Relaxed point defects in ScHf3N2 (P-3m1)

Each is one defect in a periodic cell, named by the atoms that it adds and removes. Nearby atoms may have rearranged, and its site needn't be the most stable one. Unless it was free, the lattice is the bulk crystal's, which may come from another functional.

One interstitial Si atom (Hf36N24Sc12Si, net moment 2.2 μB), relaxed in r2SCAN with the lattice free:
73
Lattice="0 0 10.4755 9.7067 5.6042 0 -9.7067 5.6042 0" pbc="T T T"
Hf -1.707 0.986 1.08
Hf -7.995 6.59 1.08
Hf 0.002 9.234 1.08
Hf -3.24 3.733 1.24
Hf 3.244 3.733 1.24
Hf -4.851 6.544 1.24
Hf -1.61 6.534 1.24
Hf 1.614 6.534 1.24
Hf 4.855 6.544 1.24
Sc -6.452 3.725 1.256
Sc 0.002 3.756 1.256
Sc -3.251 9.329 1.256
Si -9.705 5.603 2.599
Sc -3.251 1.878 3.941
Sc -6.452 7.482 3.941
Sc 0.002 7.451 3.941
Hf -4.851 4.663 3.957
Hf -1.61 4.673 3.957
Hf 1.614 4.673 3.957
Hf 4.855 4.663 3.957
Hf -3.24 7.474 3.957
Hf 3.244 7.474 3.957
Hf 0.002 1.973 4.117
Hf -7.995 4.617 4.117
Hf -1.707 10.221 4.117
N -4.844 2.797 5.223
N -1.645 2.806 5.249
N 1.649 2.806 5.249
N -6.451 5.626 5.249
N -3.234 5.603 5.227
N 0.002 5.612 5.223
N 3.238 5.603 5.227
N 6.455 5.626 5.249
N -4.859 8.401 5.223
N -1.606 8.378 5.249
N 1.61 8.378 5.249
N -9.705 5.603 5.416
Hf -1.638 0.946 6.512
Sc -6.43 3.713 6.525
Hf -3.238 3.74 6.47
Hf 3.242 3.74 6.47
Sc 0.002 3.78 6.525
Hf -4.845 6.539 6.47
Hf -1.618 6.531 6.47
Hf 1.622 6.531 6.47
Hf 4.849 6.539 6.47
Hf -8.065 6.55 6.512
Sc -3.272 9.317 6.525
Hf 0.002 9.314 6.512
Sc -3.272 1.89 9.148
Sc 0.002 7.427 9.148
Sc -6.43 7.494 9.148
Hf 0.002 1.892 9.16
Hf -8.065 4.657 9.16
Hf -4.845 4.668 9.202
Hf -1.618 4.676 9.202
Hf 1.622 4.676 9.202
Hf 4.849 4.668 9.202
Hf -3.238 7.467 9.202
Hf 3.242 7.467 9.202
Hf -1.638 10.261 9.16
N -9.705 5.603 10.257
N -4.859 2.805 10.449
N -1.606 2.829 10.424
N 1.61 2.829 10.424
N -6.451 5.581 10.424
N -3.234 5.603 10.445
N 0.002 5.595 10.449
N 3.238 5.603 10.445
N 6.455 5.581 10.424
N -4.844 8.41 10.449
N -1.645 8.401 10.424
N 1.649 8.401 10.424
